Relaxed point defects in LiSiGa3MgTe2Se6 (P1)

Each is one defect in a periodic cell, named by the atoms that it adds and removes. Nearby atoms may have rearranged, and its site needn't be the most stable one. Unless it was free, the lattice is the bulk crystal's, which may come from another functional.

Mg in place of one Te atom (Ga12Li4Mg5Se24Si4Te7, charge +2), relaxed in r2SCAN+rVV10:
56
Lattice="11.8281 0.0038 -0.0017 5.6338 0.0224 10.6947 5.7694 -11.5344 0.0006" pbc="T T T"
Si 3.041 -2.716 0.032
Si 14.707 -8.479 0.078
Li 11.67 -5.814 0.065
Si 8.946 -2.757 0.07
Si 8.846 -8.786 0.307
Se 4.45 -1.382 1.312
Se 15.985 -7.037 1.368
Se 10.155 -1.349 1.442
Te 13.361 -10.009 1.523
Se 10.076 -7.177 1.492
Te 7.528 -4.272 1.481
Te 13.478 -4.194 1.475
Mg 8.65 -10.956 2.099
Ga 11.668 -8.424 2.727
Ga 11.744 -2.687 2.665
Ga 5.879 -2.766 2.795
Ga 17.115 -8.164 3.086
Se 16.106 -10.104 3.921
Se 7.119 -6.976 3.946
Se 10.407 -4.246 3.941
Se 13.222 -1.046 3.856
Se 10.231 -9.995 4.023
Se 13.106 -6.957 3.982
Se 4.389 -4.272 3.953
Se 7.255 -1.176 3.961
Mg 8.731 -2.833 5.323
Mg 14.45 -8.611 5.412
Ga 11.772 -5.557 5.444
Mg 14.599 -2.825 5.384
Ga 11.667 -11.436 5.482
Ga 17.615 -11.271 5.451
Mg 8.598 -8.521 5.453
Ga 5.762 -5.54 5.485
Se 12.926 -9.974 6.942
Se 7.136 -4.155 6.888
Te 10.452 -1.326 6.938
Se 18.881 -9.906 6.959
Te 10.357 -7.065 7.011
Te 16.234 -7.135 6.996
Se 13.082 -4.234 6.963
Te 4.48 -1.368 7.042
Ga 14.579 -11.265 8.201
Ga 20.379 -11.331 8.24
Ga 8.592 -5.57 8.206
Ga 14.473 -5.728 8.347
Se 19.028 -7.157 9.43
Se 9.997 -3.997 9.417
Se 13.254 -1.456 9.401
Se 9.921 -9.732 9.49
Se 15.942 -9.738 9.454
Se 15.9 -4.103 9.497
Se 13.147 -7.409 9.589
Se 7.398 -1.221 9.557
Li 17.395 -11.465 10.541
Li 11.494 -5.769 10.595
Li 17.231 -0.064 10.565

Mg in place of one Te atom (Ga12Li4Mg5Se24Si4Te7, charge +4), loosely relaxed in r2SCAN+rVV10:
56
Lattice="11.8281 0.0038 -0.0017 5.6338 0.0224 10.6947 5.7694 -11.5344 0.0006" pbc="T T T"
Si 2.987 -2.781 0.03
Si 14.782 -8.479 0.071
Si 8.937 -2.719 0.06
Se 4.528 -1.516 1.273
Se 16.07 -7.053 1.36
Se 10.11 -6.993 1.403
Te 7.573 -4.303 1.449
Te 13.394 -10.006 1.495
Se 10.125 -1.335 1.464
Te 13.521 -4.249 1.582
Ga 11.736 -8.385 2.615
Ga 11.647 -2.784 2.621
Ga 5.921 -2.882 2.825
Mg 3.15 -0.073 2.787
Ga 17.13 -8.182 3.116
Se 7.172 -7.024 3.946
Se 10.307 -4.291 3.938
Se 7.247 -1.179 3.918
Se 16.091 -10.103 3.957
Se 10.263 -9.862 4.017
Se 13.093 -6.935 3.967
Se 4.436 -4.392 3.986
Se 13.053 -1.179 4.004
Mg 14.62 -2.894 5.328
Mg 8.702 -2.81 5.348
Ga 11.667 -11.418 5.431
Mg 14.446 -8.596 5.411
Ga 11.715 -5.56 5.418
Ga 5.868 -5.602 5.515
Ga 17.545 -11.225 5.56
Mg 8.566 -8.52 5.551
Se 12.858 -9.931 6.92
Se 7.135 -4.163 6.919
Se 12.962 -4.074 6.862
Se 18.821 -9.866 7.048
Te 10.385 -7.077 7.045
Te 4.439 -1.338 6.952
Te 10.39 -1.3 7.038
Te 16.197 -7.105 7.059
Ga 14.307 -11.399 8.146
Ga 14.523 -5.392 8.101
Ga 20.381 -11.318 8.235
Ga 8.623 -5.558 8.209
Se 13.21 -7.175 9.254
Se 19.086 -7.16 9.443
Se 10.007 -4.01 9.447
Se 15.945 -3.971 9.44
Se 13.249 -1.445 9.376
Se 9.964 -9.763 9.489
Se 7.238 -1.452 9.472
Se 15.326 -10.162 10.077
Si 14.958 -8.03 10.306
Li 17.479 -11.46 10.559
Li 11.511 -5.72 10.597
Li 17.258 -0.107 10.598
Li 17.447 -5.613 10.651

Mg in place of one Te atom (Ga12Li4Mg5Se24Si4Te7, charge -2), relaxed in r2SCAN+rVV10:
56
Lattice="11.8281 0.0038 -0.0017 5.6338 0.0224 10.6947 5.7694 -11.5344 0.0006" pbc="T T T"
Si 14.734 -8.447 0.026
Li 5.839 -5.957 0.147
Si 8.912 -2.775 0.119
Li 17.491 -11.305 0.181
Si 8.986 -8.725 0.206
Si 3.017 -2.586 0.166
Te 13.317 -10.002 1.423
Se 10.264 -7.104 1.369
Se 10.141 -1.336 1.418
Se 16.073 -7.392 1.483
Te 13.431 -4.131 1.525
Se 4.289 -1.175 1.472
Te 7.466 -4.225 1.577
Ga 17.324 -9.521 2.175
Mg 8.154 -10.311 2.251
Ga 11.715 -8.408 2.721
Ga 11.697 -2.62 2.737
Ga 5.751 -2.66 2.823
Se 7.217 -8.113 3.314
Se 13.124 -6.942 4.02
Se 4.445 -4.222 3.989
Se 10.344 -4.187 4.001
Se 7.273 -1.18 3.99
Se 13.143 -1.036 3.961
Se 15.84 -10.276 4.111
Se 10.313 -9.956 4.054
Ga 6.445 -5.604 5.146
Mg 14.616 -2.841 5.321
Mg 8.499 -8.525 5.382
Ga 11.751 -5.542 5.435
Ga 11.72 -11.372 5.478
Ga 17.44 -11.301 5.505
Mg 14.6 -8.526 5.492
Mg 8.645 -2.829 5.486
Te 16.341 -6.896 6.828
Se 18.85 -9.955 6.947
Se 13.058 -4.192 6.935
Se 12.949 -9.931 6.978
Te 10.226 -6.957 6.98
Te 4.466 -1.338 6.988
Te 10.418 -1.397 7.104
Se 7.101 -3.894 7.195
Ga 20.333 -11.372 8.215
Ga 14.544 -5.717 8.235
Ga 14.551 -11.257 8.253
Ga 8.588 -5.349 8.287
Se 16.02 -9.681 9.293
Se 9.872 -9.793 9.414
Se 19.074 -7.108 9.372
Se 15.866 -4.051 9.498
Se 13.211 -1.465 9.456
Se 13.219 -7.311 9.575
Se 10.03 -3.974 9.704
Se 7.337 -1.131 9.659
Li 17.263 -11.457 10.551
Li 17.408 -5.703 10.637

Mg in place of one Te atom (Ga12Li4Mg5Se24Si4Te7, charge +1, atomic moments summing to 0.6 μB), relaxed in r2SCAN+rVV10:
56
Lattice="11.8281 0.0038 -0.0017 5.6338 0.0224 10.6947 5.7694 -11.5344 0.0006" pbc="T T T"
Li 11.688 -5.8 0.02
Si 14.801 -8.468 0.106
Si 2.999 -2.658 0.077
Si 8.919 -2.742 0.087
Si 8.878 -8.709 0.243
Se 4.32 -1.277 1.397
Te 13.363 -9.992 1.501
Se 16.173 -7.253 1.462
Se 10.097 -7.139 1.465
Te 7.47 -4.237 1.486
Te 13.459 -4.196 1.478
Se 10.134 -1.356 1.474
Mg 8.365 -10.745 2.184
Ga 5.917 -8.761 2.674
Ga 11.673 -8.419 2.71
Ga 11.724 -2.707 2.697
Ga 5.814 -2.711 2.788
Se 7.173 -7.011 3.935
Se 4.391 -4.282 3.937
Se 13.187 -1.097 3.915
Se 16.133 -10.136 3.958
Se 10.205 -9.95 4.015
Se 13.101 -6.941 3.967
Se 10.364 -4.254 3.96
Se 7.225 -1.159 3.967
Mg 14.554 -8.594 5.32
Mg 8.693 -2.828 5.344
Ga 5.8 -5.629 5.396
Ga 11.76 -5.562 5.442
Mg 14.624 -2.842 5.377
Ga 11.644 -11.39 5.471
Ga 17.542 -11.312 5.469
Mg 8.593 -8.467 5.48
Se 12.948 -9.919 6.881
Se 18.872 -9.933 6.94
Se 7.109 -4.195 6.87
Se 13.068 -4.208 6.947
Te 16.243 -7.123 6.997
Te 4.482 -1.355 7.03
Te 10.41 -1.363 7.009
Te 10.37 -7.034 7.062
Ga 14.522 -11.253 8.183
Ga 20.362 -11.331 8.229
Ga 8.589 -5.532 8.236
Ga 14.487 -5.688 8.306
Se 15.933 -9.744 9.424
Se 13.234 -1.437 9.417
Se 9.933 -9.771 9.469
Se 19.081 -7.156 9.471
Se 15.884 -4.071 9.504
Se 9.973 -3.956 9.488
Se 13.16 -7.342 9.572
Se 7.343 -1.182 9.576
Li 17.347 -11.468 10.588
Li 11.423 -5.801 10.654
Li 17.219 -0.019 10.652

Mg in place of one Te atom (Ga12Li4Mg5Se24Si4Te7, charge +3, atomic moments summing to 0.5 μB), relaxed in r2SCAN+rVV10:
56
Lattice="11.8281 0.0038 -0.0017 5.6338 0.0224 10.6947 5.7694 -11.5344 0.0006" pbc="T T T"
Si 14.726 -8.503 0.058
Li 11.728 -5.683 0.091
Si 3.057 -2.874 0.054
Si 8.97 -2.706 0.069
Se 4.583 -1.582 1.261
Te 13.297 -10.035 1.42
Se 16.003 -7.08 1.365
Se 10.167 -1.298 1.444
Te 7.64 -4.311 1.464
Se 10.066 -7.025 1.552
Te 13.51 -4.246 1.62
Mg 8.889 -11.31 2.276
Ga 11.722 -8.385 2.647
Ga 11.715 -2.68 2.651
Ga 5.987 -2.889 2.835
Ga 17.044 -8.2 3.135
Se 7.129 -7.07 3.905
Se 13.162 -1.009 3.873
Se 16.002 -10.107 4
Se 10.275 -9.95 3.985
Se 13.119 -6.971 4.01
Se 4.464 -4.365 3.971
Se 10.364 -4.193 3.964
Se 7.291 -1.199 3.973
Mg 14.634 -2.803 5.227
Ga 11.752 -5.525 5.408
Mg 8.758 -2.79 5.433
Ga 11.676 -11.436 5.451
Ga 17.561 -11.216 5.514
Mg 14.408 -8.604 5.523
Mg 8.611 -8.55 5.459
Ga 5.869 -5.622 5.483
Se 13.026 -4.029 6.807
Se 7.164 -4.212 6.903
Se 12.855 -9.988 7.022
Se 18.858 -9.861 6.999
Te 10.392 -7.082 6.979
Te 4.446 -1.355 6.963
Te 16.207 -7.083 7.051
Te 10.428 -1.23 7.116
Ga 14.488 -5.396 8.13
Ga 20.381 -11.324 8.224
Ga 8.628 -5.622 8.208
Ga 14.281 -11.446 8.314
Se 13.262 -7.119 9.327
Se 10.049 -4.106 9.441
Se 13.255 -1.418 9.415
Se 9.945 -9.746 9.472
Se 19.036 -7.153 9.454
Se 15.957 -3.988 9.462
Se 7.241 -1.646 9.462
Si 15.222 -7.933 10.189
Li 17.254 -11.371 10.38
Se 14.877 -10.207 10.434
Li 17.264 -0.159 10.468
Li 11.545 -5.782 10.661

Mg in place of one Si atom (Ga12Li4Mg5Se24Si3Te8, charge -1, atomic moments summing to 0.6 μB), relaxed in r2SCAN+rVV10:
56
Lattice="11.8281 0.0038 -0.0017 5.6338 0.0224 10.6947 5.7694 -11.5344 0.0006" pbc="T T T"
Li 5.83 -5.791 0.032
Li 11.717 -5.81 0.038
Li 5.912 -0.025 0.009
Si 14.808 -8.506 0.088
Mg 9.034 -8.43 0.103
Si 3.046 -2.748 0.103
Si 8.956 -2.711 0.109
Te 7.244 -10.115 1.541
Te 13.405 -9.994 1.51
Se 16.055 -7.166 1.46
Te 7.545 -4.239 1.518
Te 13.446 -4.246 1.505
Se 4.295 -1.373 1.457
Se 10.181 -1.338 1.475
Se 10.292 -6.961 1.676
Ga 11.743 -2.706 2.726
Ga 11.77 -8.381 2.775
Ga 5.819 -2.746 2.762
Ga 17.438 -8.599 2.852
Se 10.352 -10.045 3.927
Se 13.161 -1.124 3.944
Se 7.082 -7.024 3.972
Se 4.417 -4.319 3.969
Se 10.396 -4.273 3.973
Se 7.249 -1.223 3.986
Se 16.036 -10.091 4.139
Se 13.243 -6.984 4.123
Mg 8.654 -8.621 5.247
Mg 8.72 -2.867 5.328
Mg 14.639 -2.809 5.312
Ga 11.811 -5.565 5.444
Ga 11.686 -11.359 5.452
Ga 17.551 -11.37 5.501
Ga 5.804 -5.619 5.477
Mg 14.544 -8.596 5.636
Se 18.943 -9.945 6.869
Te 10.296 -7.089 6.902
Se 7.147 -4.19 6.897
Se 13.064 -4.097 6.883
Se 12.95 -10.04 7.022
Te 4.491 -1.351 6.991
Te 10.419 -1.446 6.98
Te 16.265 -7.029 7.146
Ga 20.39 -11.333 8.222
Ga 8.625 -5.593 8.216
Ga 14.554 -11.407 8.266
Ga 14.427 -5.536 8.299
Se 16.013 -9.962 9.372
Se 19.094 -7.2 9.442
Se 13.02 -7.095 9.364
Se 7.338 -1.481 9.444
Se 9.976 -9.788 9.465
Se 10.019 -4.073 9.517
Se 15.913 -4.023 9.52
Se 13.249 -1.408 9.456
Li 17.39 -0.082 10.653

Ga in place of one Se atom (Ga13Li4Mg4Se23Si4Te8, charge +1), loosely relaxed in r2SCAN+rVV10:
56
Lattice="11.8281 0.0038 -0.0017 5.6338 0.0224 10.6947 5.7694 -11.5344 0.0006" pbc="T T T"
Li 5.758 -11.438 0.006
Si 3.053 -2.739 0.025
Si 8.901 -2.672 0.022
Li 5.94 -0.048 0.111
Si 14.717 -8.497 0.354
Se 10.907 -7.349 0.874
Te 7.328 -4.208 1.272
Te 13.543 -4.41 1.395
Se 10.225 -1.413 1.441
Te 7.719 -9.942 1.451
Se 16.177 -7.144 1.524
Li 9.87 -5.194 1.519
Se 4.229 -1.4 1.453
Te 13.549 -10.232 1.718
Ga 5.989 -8.445 2.728
Ga 11.774 -2.825 2.67
Ga 11.849 -8.637 2.817
Ga 5.696 -2.801 2.762
Se 16.385 -10.025 3.903
Se 4.347 -4.401 3.945
Se 10.401 -4.384 3.934
Se 7.161 -1.284 3.92
Se 13.231 -1.309 3.869
Se 10.273 -10.04 3.977
Se 7.37 -6.888 3.957
Se 13.136 -7.021 4.08
Mg 8.719 -2.86 5.221
Ga 11.677 -11.385 5.433
Ga 17.669 -11.43 5.359
Mg 8.7 -8.567 5.411
Mg 14.737 -8.638 5.386
Ga 5.894 -5.571 5.381
Mg 14.655 -2.866 5.388
Ga 11.749 -5.682 5.554
Se 13.076 -10.016 6.846
Se 18.924 -9.978 6.837
Se 7.046 -4.007 6.775
Te 10.463 -1.448 6.857
Te 16.463 -7.108 7.046
Se 13.112 -4.229 6.953
Te 4.48 -1.305 7.041
Te 10.181 -7.001 7.171
Ga 14.496 -11.498 8.124
Ga 20.386 -11.269 8.244
Ga 14.688 -5.582 8.206
Ga 8.256 -5.432 8.278
Se 15.984 -10.002 9.316
Se 13.356 -7.254 9.374
Se 9.951 -4.03 9.385
Se 7.296 -1.441 9.429
Se 13.221 -1.371 9.382
Se 21.657 -9.667 9.55
Se 15.948 -4.103 9.69
Ga 18.971 -6.596 10.211
Li 11.351 -5.932 10.417
Si 14.765 -8.559 10.583

Ga in place of one Se atom (Ga13Li4Mg4Se23Si4Te8, charge +3), relaxed in r2SCAN+rVV10:
56
Lattice="11.8281 0.0038 -0.0017 5.6338 0.0224 10.6947 5.7694 -11.5344 0.0006" pbc="T T T"
Li 5.798 -5.885 0.026
Si 14.55 -8.765 0.064
Si 3.086 -2.636 0.146
Li 5.905 -0.19 0.112
Si 8.951 -8.468 0.177
Si 8.954 -2.68 0.17
Li 11.526 -5.446 0.37
Se 15.751 -7.18 1.257
Te 7.442 -9.987 1.486
Se 10.261 -7.189 1.527
Te 13.574 -4.215 1.541
Se 10.242 -1.325 1.504
Te 13.351 -10.245 1.649
Te 7.552 -4.23 1.557
Se 4.257 -1.307 1.579
Ga 17.425 -8.473 2.602
Ga 5.791 -2.742 2.79
Ga 11.819 -2.694 2.764
Ga 11.719 -8.601 2.878
Se 7.112 -6.994 3.86
Se 16.138 -10.031 3.956
Se 13.176 -7.035 4.032
Se 4.421 -4.354 4.006
Se 10.453 -4.323 3.959
Se 7.2 -1.14 3.973
Se 13.227 -1.136 3.996
Se 10.237 -10.062 4.087
Mg 8.808 -2.727 5.159
Mg 8.626 -8.484 5.315
Ga 17.55 -11.331 5.379
Ga 5.977 -5.535 5.39
Mg 14.645 -2.824 5.374
Ga 11.681 -11.338 5.535
Mg 14.623 -8.613 5.479
Ga 11.856 -5.614 5.455
Se 7.182 -3.976 6.834
Se 18.959 -9.95 6.938
Se 13.014 -9.921 7.008
Se 13.135 -4.226 6.956
Te 4.547 -1.392 7.039
Te 10.486 -1.347 6.963
Te 10.312 -7.042 7.073
Te 16.442 -7.026 7.116
Ga 9.029 -4.984 7.852
Ga 14.534 -11.378 8.163
Ga 20.414 -11.471 8.252
Ga 14.614 -5.514 8.365
Ga 18.14 -8.438 8.921
Se 21.681 -9.812 9.446
Se 7.399 -1.394 9.441
Se 13.285 -7.204 9.475
Se 13.22 -1.467 9.457
Se 15.979 -9.861 9.614
Se 10.18 -3.907 9.6
Se 15.978 -3.936 9.553
Li 17.44 -0.007 10.652

Ga in place of one Se atom (Ga13Li4Mg4Se23Si4Te8, charge +5), relaxed in r2SCAN+rVV10:
56
Lattice="11.8281 0.0038 -0.0017 5.6338 0.0224 10.6947 5.7694 -11.5344 0.0006" pbc="T T T"
Si 8.75 -8.522 0.048
Si 14.662 -8.544 0.032
Si 8.998 -2.723 0.024
Li 11.775 -0.005 0.044
Si 3.02 -2.698 0.153
Te 7.263 -4.259 1.294
Te 13.304 -10.099 1.445
Se 10.318 -7.255 1.398
Se 15.908 -7.197 1.442
Se 4.301 -1.376 1.525
Se 10.082 -1.368 1.495
Te 13.476 -4.262 1.56
Te 7.538 -9.972 1.721
Ga 17.143 -8.964 2.39
Ga 9.292 -5.382 2.415
Ga 11.807 -2.617 2.614
Ga 5.72 -2.7 2.937
Ga 11.808 -8.658 2.972
Se 10.289 -10.173 4.023
Se 16.003 -10.226 4.01
Se 13.16 -6.968 3.984
Se 4.378 -4.436 3.963
Se 7.291 -1.245 3.971
Se 13.146 -1.181 3.973
Se 10.409 -4.199 4.129
Mg 14.579 -2.834 5.336
Mg 14.534 -8.628 5.434
Ga 11.723 -11.467 5.503
Ga 17.556 -11.397 5.464
Mg 8.651 -2.72 5.526
Ga 11.872 -5.729 5.563
Ga 17.315 -5.177 5.889
Mg 9.145 -9.171 6.042
Se 13.05 -4.176 6.943
Se 12.932 -9.976 6.952
Se 18.786 -9.985 6.992
Te 4.44 -1.386 7.036
Te 16.283 -7.156 7.087
Se 7.123 -4.047 7.086
Te 10.436 -1.335 7.107
Te 10.337 -7.004 7.15
Ga 14.499 -5.612 8.242
Ga 20.25 -11.454 8.272
Ga 14.42 -11.343 8.277
Ga 8.558 -5.532 8.358
Se 13.092 -7.239 9.409
Se 18.997 -7.231 9.376
Se 13.142 -1.574 9.443
Se 21.669 -9.857 9.458
Se 15.82 -9.77 9.54
Se 15.929 -4.125 9.542
Se 7.298 -1.393 9.536
Se 9.999 -3.996 9.55
Li 11.187 -6.026 10.469
Li 17.51 -5.721 10.663
Li 11.441 -0.067 10.657

Ga in place of one Se atom (Ga13Li4Mg4Se23Si4Te8, charge -1), loosely relaxed in r2SCAN+rVV10:
56
Lattice="11.8281 0.0038 -0.0017 5.6338 0.0224 10.6947 5.7694 -11.5344 0.0006" pbc="T T T"
Li 5.856 -11.499 0.146
Li 11.684 -11.455 0.067
Si 14.856 -8.537 0.124
Li 11.636 -6.178 0.123
Si 3.015 -2.763 0.102
Si 8.959 -2.746 0.154
Se 16.102 -7.12 1.439
Se 4.25 -1.37 1.446
Te 7.647 -9.81 1.494
Te 7.452 -4.253 1.494
Te 13.422 -4.319 1.471
Se 10.212 -1.381 1.502
Te 13.425 -9.938 1.582
Ga 9.427 -6.784 2.104
Ga 11.66 -8.115 2.59
Ga 5.798 -8.496 2.738
Ga 11.765 -2.772 2.74
Ga 5.752 -2.74 2.769
Se 10.396 -9.996 3.926
Se 13.195 -1.215 3.933
Se 16.238 -10.054 3.994
Se 4.387 -4.338 3.985
Se 10.391 -4.346 3.99
Se 7.231 -1.26 3.971
Se 7.146 -6.98 4.103
Se 13.286 -6.944 4.138
Mg 8.68 -8.708 5.32
Mg 8.708 -2.879 5.332
Ga 11.668 -11.358 5.415
Ga 17.624 -11.394 5.444
Mg 14.612 -2.839 5.362
Mg 14.627 -8.639 5.485
Ga 5.787 -5.564 5.532
Ga 11.846 -5.621 5.488
Se 12.998 -10.032 6.92
Se 18.941 -10 6.924
Se 7.141 -4.153 6.945
Te 10.294 -7.103 6.956
Se 13.027 -4.105 6.957
Te 4.508 -1.382 7.006
Te 10.413 -1.388 6.966
Te 16.285 -7.071 7.142
Ga 8.606 -5.593 8.227
Ga 14.442 -5.573 8.244
Ga 14.48 -11.399 8.254
Ga 20.43 -11.372 8.266
Se 13.053 -7.248 9.254
Se 10.017 -9.845 9.519
Se 15.832 -9.845 9.457
Se 19.129 -7.255 9.451
Se 10 -4.051 9.49
Se 7.299 -1.455 9.478
Se 13.273 -1.432 9.497
Se 15.891 -4.198 9.667
Li 11.462 -5.827 10.598
Si 14.672 -8.157 10.678

Ga in place of one Se atom (Ga13Li4Mg4Se23Si4Te8, charge -3), loosely relaxed in r2SCAN+rVV10:
56
Lattice="11.8281 0.0038 -0.0017 5.6338 0.0224 10.6947 5.7694 -11.5344 0.0006" pbc="T T T"
Li 11.707 -11.489 0.084
Si 8.863 -8.507 0.131
Si 8.897 -2.757 0.059
Si 14.868 -8.473 0.176
Li 11.962 -0.209 0.213
Te 13.473 -4.436 1.184
Te 7.446 -4.298 1.426
Se 4.273 -1.417 1.385
Se 4.336 -7.071 1.512
Se 10.024 -7.136 1.548
Se 10.236 -1.557 1.461
Te 7.53 -10.019 1.591
Te 13.445 -10.055 1.681
Ga 11.634 -8.537 2.742
Ga 11.806 -3.018 2.665
Ga 5.775 -2.767 2.728
Ga 5.799 -8.451 2.796
Se 13.147 -1.444 3.804
Se 16.297 -10.069 3.923
Se 13.079 -6.96 3.903
Se 10.294 -4.415 3.96
Se 4.391 -4.317 3.96
Se 7.202 -1.287 4.008
Se 10.239 -10.044 4.053
Se 7.259 -7.035 4.127
Mg 14.575 -8.662 5.156
Ga 18.244 -10.953 5.343
Mg 14.597 -2.817 5.34
Ga 11.701 -5.707 5.448
Ga 5.886 -5.531 5.436
Mg 8.874 -2.762 5.406
Ga 11.676 -11.358 5.454
Mg 8.464 -8.811 5.645
Se 13.06 -9.948 6.846
Se 7.177 -4.091 6.819
Te 10.634 -1.078 6.812
Te 16.188 -7.087 6.873
Se 13.023 -4.22 6.864
Te 10.307 -7.142 7.025
Te 4.325 -1.161 7.018
Se 18.928 -9.318 7.811
Ga 14.607 -11.334 8.137
Ga 14.476 -5.631 8.162
Ga 8.397 -5.714 8.339
Ga 20.426 -11.065 8.501
Se 10.044 -3.995 9.258
Se 13.149 -7.252 9.424
Se 15.846 -4.059 9.416
Se 7.401 -1.373 9.367
Se 15.871 -9.766 9.531
Se 13.251 -1.352 9.466
Ga 18.765 -7.335 9.58
Se 10.18 -9.931 9.865
Li 11.344 -5.772 10.519
Si 8.741 -2.756 10.62
Li 17.063 -5.807 10.669

Ga in place of one Se atom (Ga13Li4Mg4Se23Si4Te8, charge +2, atomic moments summing to 0.6 μB), relaxed in r2SCAN+rVV10:
56
Lattice="11.8281 0.0038 -0.0017 5.6338 0.0224 10.6947 5.7694 -11.5344 0.0006" pbc="T T T"
Si 3.055 -2.737 0.035
Si 8.911 -2.672 0.015
Li 5.901 -0.102 0.043
Si 14.783 -8.561 0.316
Se 10.901 -7.359 0.915
Te 7.331 -4.18 1.283
Te 13.528 -4.392 1.401
Se 10.209 -1.395 1.439
Te 7.7 -9.942 1.454
Se 16.135 -7.162 1.514
Li 9.835 -5.214 1.531
Se 4.22 -1.382 1.456
Te 13.489 -10.241 1.646
Ga 5.95 -8.48 2.743
Ga 11.755 -2.802 2.678
Ga 5.72 -2.756 2.761
Ga 11.851 -8.619 2.859
Se 16.324 -10.037 3.916
Se 7.335 -6.895 3.929
Se 4.369 -4.364 3.941
Se 10.401 -4.384 3.936
Se 13.222 -1.292 3.866
Se 7.199 -1.223 3.92
Se 10.276 -10.047 3.97
Se 13.174 -7.025 4.091
Mg 8.739 -2.851 5.227
Ga 17.647 -11.44 5.362
Mg 8.671 -8.574 5.376
Ga 5.891 -5.57 5.373
Mg 14.647 -2.858 5.385
Ga 11.679 -11.36 5.453
Mg 14.744 -8.634 5.453
Ga 11.774 -5.671 5.537
Se 18.91 -9.977 6.824
Se 7.054 -4.017 6.792
Se 13.049 -9.99 6.885
Te 10.45 -1.442 6.888
Se 13.107 -4.228 6.958
Te 4.499 -1.32 7.036
Te 16.484 -7.089 7.073
Te 10.209 -7.041 7.138
Ga 14.479 -11.482 8.139
Ga 20.377 -11.293 8.203
Ga 14.689 -5.569 8.22
Ga 8.379 -5.424 8.21
Se 15.983 -9.986 9.313
Se 13.354 -7.241 9.391
Se 9.978 -4.05 9.415
Se 7.297 -1.465 9.422
Se 13.229 -1.389 9.357
Se 21.689 -9.694 9.507
Se 15.966 -4.104 9.696
Ga 18.926 -6.57 10.236
Li 11.38 -5.942 10.458
Si 14.759 -8.558 10.589
Li 11.422 -11.459 10.694

Ga in place of one Se atom (Ga13Li4Mg4Se23Si4Te8, charge +4, atomic moments summing to 0.6 μB), loosely relaxed in r2SCAN+rVV10:
56
Lattice="11.8281 0.0038 -0.0017 5.6338 0.0224 10.6947 5.7694 -11.5344 0.0006" pbc="T T T"
Li 5.797 -0.069 0.011
Si 8.802 -8.56 0.057
Si 14.689 -8.552 0.056
Si 2.985 -2.702 0.149
Si 8.853 -2.698 0.097
Li 11.749 -0.06 0.104
Te 7.24 -4.285 1.349
Se 10.331 -7.358 1.365
Se 15.939 -7.184 1.44
Te 13.347 -10.116 1.479
Se 4.236 -1.363 1.527
Te 13.428 -4.25 1.558
Se 10.07 -1.408 1.551
Te 7.537 -10.021 1.692
Ga 9.771 -4.993 1.88
Ga 17.179 -8.957 2.379
Ga 11.778 -2.654 2.764
Ga 11.781 -8.663 2.933
Ga 5.698 -2.724 2.873
Se 10.288 -10.2 4.012
Se 16.045 -10.19 4.038
Se 13.131 -6.991 4.005
Se 4.324 -4.402 3.982
Se 7.24 -1.275 3.974
Se 13.181 -1.145 3.987
Se 10.419 -4.201 4.196
Mg 14.546 -2.818 5.382
Ga 11.7 -11.491 5.512
Ga 17.57 -11.4 5.487
Mg 14.521 -8.626 5.452
Mg 8.652 -2.76 5.478
Ga 11.845 -5.689 5.554
Mg 9.097 -9.082 5.924
Ga 17.293 -5.159 5.88
Se 12.927 -10.007 6.953
Se 18.81 -9.951 6.977
Se 13.048 -4.192 6.985
Te 16.28 -7.134 7.102
Se 7.123 -4.058 7.077
Te 4.439 -1.406 7.07
Te 10.409 -1.354 7.083
Te 10.363 -7.022 7.157
Ga 14.405 -11.386 8.274
Ga 20.28 -11.407 8.269
Ga 8.56 -5.557 8.328
Ga 14.483 -5.618 8.287
Se 13.109 -7.274 9.434
Se 19.026 -7.262 9.372
Se 13.132 -1.482 9.429
Se 21.711 -9.87 9.507
Se 15.815 -9.83 9.498
Se 9.955 -4.005 9.544
Se 7.255 -1.413 9.527
Se 15.851 -4.118 9.642
Li 11.234 -5.981 10.478
Li 17.504 -5.81 10.651

Ga in place of one Se atom (Ga13Li4Mg4Se23Si4Te8, charge -2, atomic moments summing to 0.5 μB), loosely relaxed in r2SCAN+rVV10:
56
Lattice="11.8281 0.0038 -0.0017 5.6338 0.0224 10.6947 5.7694 -11.5344 0.0006" pbc="T T T"
Li 11.689 -11.507 0.077
Si 8.879 -8.49 0.117
Si 8.894 -2.755 0.082
Si 14.895 -8.546 0.266
Li 11.968 -0.208 0.255
Te 13.456 -4.434 1.226
Se 10.156 -7.108 1.427
Te 7.443 -4.306 1.434
Se 4.261 -1.418 1.394
Se 16.125 -7.068 1.54
Se 10.211 -1.537 1.488
Te 7.547 -9.983 1.6
Te 13.422 -10.073 1.692
Ga 11.762 -3.013 2.675
Ga 5.762 -2.779 2.73
Ga 11.642 -8.515 2.766
Ga 5.791 -8.448 2.809
Se 13.133 -1.448 3.792
Se 16.277 -10.065 3.923
Se 10.236 -10.038 4.033
Se 13.078 -6.974 3.977
Se 10.275 -4.429 3.966
Se 4.372 -4.324 3.968
Se 7.181 -1.28 3.999
Se 7.253 -7.02 4.117
Mg 14.598 -8.665 5.239
Ga 18.209 -10.99 5.318
Mg 14.576 -2.818 5.347
Ga 5.868 -5.535 5.431
Mg 8.876 -2.733 5.372
Ga 11.668 -11.348 5.452
Ga 11.685 -5.684 5.477
Mg 8.437 -8.841 5.592
Se 7.139 -4.034 6.804
Te 10.617 -1.098 6.83
Se 13.032 -9.948 6.874
Te 16.23 -7.071 6.948
Se 12.999 -4.204 6.89
Te 10.257 -7.141 7.033
Te 4.321 -1.161 7.011
Se 18.929 -9.347 7.772
Ga 14.579 -11.352 8.141
Ga 8.406 -5.582 8.203
Ga 14.467 -5.605 8.177
Ga 20.428 -11.098 8.507
Se 9.994 -4.023 9.3
Ga 19.116 -7.411 9.394
Se 13.149 -7.24 9.425
Se 15.84 -4.035 9.418
Se 7.371 -1.387 9.382
Se 15.854 -9.791 9.528
Se 13.248 -1.36 9.475
Se 22.004 -9.936 9.875
Li 11.339 -5.79 10.549
Li 17.225 -5.805 10.488
Si 8.697 -2.75 10.663
